Crystal record: Cs2CaMgAg2S4 (C222)

Cs2CaMgAg2S4 was modelled from CsMgAgS2 (Cmme; itself a constructed crystal) by replacing 50% of the Mg by Zn in an ordered pattern, then replacing Zn by Ca.

VASP relaxed the cell in HSE06, with PBE PAW potentials (Mg, S, Ca_sv, Ag, Cs_sv), a 500 eV cutoff, Gaussian smearing of 0.02 eV, 25% exact exchange screened at 0.2 1/Å, and energies, forces and stresses corrected to twice the k-points along each axis by r2SCAN's change. A copy was also relaxed with r2SCAN (VASP) and the machine-learned potential SevenNet-0+D3(BJ).

Computing times, on virtual CPUs of a shared Intel Xeon server
Method | k-points | One run
HSE06 (VASP) | 2×2×2 | 5 min on 6 CPUs
r2SCAN (VASP) | 5×5×4 | 3.3 min on 12 CPUs
SevenNet-0+D3(BJ) | n/a | under 1 s on 1 CPU
One run is the wall time to compute the 10-atom cell from scratch, at fixed geometry with those k-points, plus any analysis of its bands, orbitals and charges, which differs between methods. Semilocal runs correct the energies, forces and stresses of HSE06 (VASP) for a coarse k-mesh, and a single run's time leaves them out.

The formation energy's elemental references include the S8 molecule. Optical values are for the mean permittivity over polarisations, from direct transitions, broadened by 0.1 eV or more, and lack excitons, local fields and phonons. They have a k-mesh of their own (8×8×6), which can leave them a few per cent off. For HSE06 they come from its own bands, often on a coarser mesh. The onset of absorption is not the band gap. In tests on known crystals, it was typically 23% too low in PBEsol and 8% too low in r2SCAN, but 9% too high with the hybrid HSE06. In tests on transparent crystals, the index at 589 nm was typically 11% too high in PBEsol and 6% too high in r2SCAN, and 3 or 4% off with the hybrid HSE06. The HSE06 k-mesh is coarse, which can put its gap about 0.1 eV off.

Orthorhombic, C222 (No. 21), with a = 6.722 Å, b = 14.731 Å, c = 6.099 Å
Ca 2c (0, 1/2, 1/2)
Mg 2d (0, 0, 1/2)
S 8l (0.224, 0.1043, 0.705)
Ag 4e (0.233, 0, 0)
Cs 4k (1/4, 1/4, 0.229)

Property | Method and value
Band gap (eV) | HSE06 gives 3.51, r2SCAN gives 2.96
Formation energy (eV/atom) | HSE06 gives −1.199, r2SCAN gives −1.287, SevenNet-0+D3(BJ) gives −1.173
Volume per atom (Å³) | HSE06 gives 30.20, r2SCAN gives 29.49, SevenNet-0+D3(BJ) gives 28.21
Onset of strong absorption (10 per μm), in eV | HSE06 gives 4.23, r2SCAN gives 3.63
Reflectance at 589 nm (%) | HSE06 gives 12.0, r2SCAN gives 14.6
Refractive index at 589 nm | HSE06 gives 2.06, r2SCAN gives 2.23

In HSE06 the gap is nearly direct; the valence edge is mainly Ag d, S p and Ag s.

At 0 K, SevenNet-0+D3(BJ) finds no imaginary vibration in a supercell of 80 atoms.